Relaxed point defects in MoSi2O6 (C2/c)

Each is one defect in a periodic cell, named by the atoms that it adds and removes. Nearby atoms may have rearranged, and its site needn't be the most stable one. Unless it was free, the lattice is the bulk crystal's, which may come from another functional.

One O vacancy (Mo12O71Si24, net moment 26 μB), relaxed in r2SCAN+U:
107
Lattice="1.8857 -9.0664 -5.0252 4.0642 9.0664 15.0456 -13.4925 9.0664 10.0804" pbc="T T T"
O 1.517 -4.459 -0.206
O -1.456 -4.498 0.199
O -3.877 -2.27 1.044
Si -3.415 -0.743 1.228
Mo -5.333 -3.538 1.26
Mo -0.424 0.896 1.263
O -1.872 -0.593 1.85
O -4.377 -0.014 2.299
O 0.084 0.511 3.139
O 0.006 -2.344 3.538
O -4.809 2.276 3.561
Si 1.648 0.599 3.728
Si -4.381 0.765 3.726
Mo -1.425 -1.023 3.787
O -2.818 0.571 4.322
O -5.322 0.001 4.803
O -8.211 -0.089 5.242
O 1.593 -0.03 5.204
O -0.918 -0.583 5.672
O -5.833 4.005 5.794
O 3.914 -2.244 5.921
O -0.885 2.26 5.934
O -10.361 2.029 5.951
Mo -2.359 0.996 6.24
Si -0.387 3.746 6.204
Si 0.633 -0.782 6.27
Si -4.278 3.827 6.325
O -3.764 2.309 6.478
O -8.446 3.841 6.621
O 1.16 3.822 6.805
O 3.531 -0.049 7.279
O -1.344 4.499 7.258
O 0.631 -0.069 7.718
O -4.257 4.568 7.755
O -1.849 0.595 8.154
O -6.776 5.107 8.31
O -6.677 2.292 8.425
O 3.089 2.241 8.53
O -11.566 6.848 8.457
Si 3.51 0.722 8.694
Mo -8.122 3.55 8.71
Si -1.392 5.207 8.696
Si -0.308 0.709 8.777
O -9.419 2.107 8.812
Mo 1.609 3.539 8.778
O 0.197 2.224 8.922
Si -5.214 5.235 8.878
O -4.736 6.762 9.07
O -9.492 5.131 9.231
O 5.076 0.547 9.284
O 0.165 5.093 9.301
Si -10.96 5.794 9.488
O -2.321 4.353 9.689
O -5.181 4.416 10.264
O 2.125 3.91 10.681
O -7.656 3.72 10.759
O -12.642 8.344 10.771
O -10.691 6.609 10.998
O -7.537 6.735 11.044
Si -2.264 3.755 11.177
Mo 0.648 5.468 11.208
Si -7.184 8.263 11.228
Si 3.673 3.778 11.284
Mo -8.925 5.286 11.321
Si -11.092 8.196 11.267
O 4.188 2.248 11.418
Si -6.128 3.71 11.373
O -0.824 6.756 11.434
O -0.714 3.852 11.703
O -5.64 8.5 11.856
O -3.156 4.684 12.154
O -8.149 9.003 12.311
O 3.633 4.432 12.754
O -6.141 4.538 12.758
O -10.995 8.7 12.785
O 1.12 5.114 13.153
O -8.612 5.102 13.383
Si -3.193 5.313 13.63
O -3.825 6.779 13.633
Si -8.1 9.832 13.692
Mo -0.325 3.682 13.786
Si 2.656 5.213 13.777
Mo -5.187 8.126 13.755
Si -7.049 5.281 13.884
O 3.157 6.744 13.868
O -6.615 6.813 14.048
O -1.671 5.322 14.253
O -6.555 9.711 14.268
O 0.702 9.055 14.835
O -9.087 9.171 14.804
O -2.249 9.102 15.266
O -4.727 8.494 15.769
Si -9.073 8.333 16.188
O -4.726 11.314 16.229
Mo -6.131 9.979 16.286
Si -3.18 8.405 16.393
O -2.633 6.908 16.622
O -7.5 8.438 16.72
O -7.508 11.272 16.654
O -3.243 9.303 17.777
O -5.77 9.647 18.342
Mo -7.124 8.114 18.756
Si -4.252 9.827 18.926
O -4.065 11.416 19.417
O -5.902 13.345 19.613
O -8.836 13.62 20.357
Si -5.248 12.154 20.479

One Si vacancy (Mo12O72Si23, net moment 20 μB), relaxed in r2SCAN+U:
107
Lattice="1.8857 -9.0664 -5.0252 4.0642 9.0664 15.0456 -13.4925 9.0664 10.0804" pbc="T T T"
Mo 1.537 -8.069 -3.849
O 1.335 -4.452 -0.154
O -1.444 -4.54 0.215
O -3.891 -2.269 1.075
Mo -5.32 -3.533 1.304
Si -3.396 -0.74 1.253
O -1.846 -0.638 1.822
O -4.365 -0.025 2.331
O -0.037 0.641 3.205
O 0.066 -2.258 3.54
O -4.896 2.253 3.555
Si -4.421 0.747 3.747
Mo -1.427 -0.968 3.773
Si 1.507 0.724 3.788
O -2.8 -2.284 4.02
O -2.869 0.588 4.356
O -5.352 -0.019 4.833
O -8.242 -0.004 5.247
O 1.556 -0.013 5.213
O -0.923 -0.583 5.671
O -5.82 3.953 5.71
O -10.69 2.031 5.979
O -0.979 2.274 6.032
Mo -2.353 0.969 6.235
Si -0.474 3.795 6.248
Si 0.615 -0.767 6.301
Si -4.269 3.774 6.325
O -3.851 2.254 6.513
O 1.084 3.843 6.759
O -8.424 4 7.021
O 3.441 -0.07 7.324
O -11.231 4.507 7.343
O -1.405 4.488 7.366
O 0.588 0.032 7.704
O -4.292 4.548 7.737
O -1.916 0.707 8.234
O -6.761 5.224 8.318
O 3.045 2.237 8.541
Si 3.472 0.725 8.731
O -6.808 2.273 8.654
Mo -8.264 3.578 8.702
Si -11.166 5.115 8.745
O -11.693 6.785 8.664
Si -0.351 0.766 8.785
Mo 1.564 3.556 8.774
Si -1.408 5.285 8.76
O 0.142 2.296 8.939
Si -5.206 5.268 8.857
O -9.595 2.251 9.016
O 5.049 0.494 9.289
O 0.138 5.102 9.381
O -9.636 5.073 9.453
O -2.356 4.532 9.827
O -5.183 4.494 10.27
O 2.098 3.902 10.663
O -7.711 3.995 10.664
O -12.608 8.352 10.762
O -7.701 6.806 11.137
O 2.059 6.753 11.091
Si 3.656 3.735 11.295
Si -6.19 3.783 11.322
Si -2.349 3.874 11.288
Mo 0.65 5.457 11.269
Si -7.19 8.335 11.301
Mo -9.071 5.488 11.39
Si -11.045 8.282 11.354
O 4.076 2.188 11.454
O -10.528 6.77 11.472
O -0.805 6.791 11.529
O -0.787 3.93 11.861
O -5.631 8.46 11.853
O -3.235 4.712 12.323
O -8.133 9.078 12.392
O -6.246 4.527 12.731
O 3.523 4.463 12.728
O -11.049 9.042 12.771
O -8.891 5.094 13.093
O 1.042 5.125 13.26
O -3.528 7.041 13.541
Si -3.274 5.473 13.745
Si 2.605 5.214 13.81
Mo -5.131 8.187 13.846
Si -8.188 9.821 13.819
O 3.141 6.75 13.946
O -6.315 6.728 14.107
Si -6.034 5.115 14.219
O -6.642 9.679 14.442
O -1.825 5.122 14.474
O -9.106 9.019 14.88
O 0.664 9.045 14.858
O -2.203 9.173 15.277
O -4.675 8.573 15.752
O -4.779 11.421 16.221
Si -9.117 8.29 16.31
Mo -6.145 10.085 16.323
Si -3.124 8.396 16.356
O -7.664 11.313 16.543
O -2.673 6.893 16.553
O -7.554 8.441 16.918
O -3.193 9.149 17.785
O -5.722 9.61 18.285
Si -4.159 9.825 18.878
Mo -2.286 12.641 18.876
O -3.717 11.358 19.057
O -6.373 13.911 19.632
O -8.947 13.545 20.276
Mo -8.924 17.071 23.81
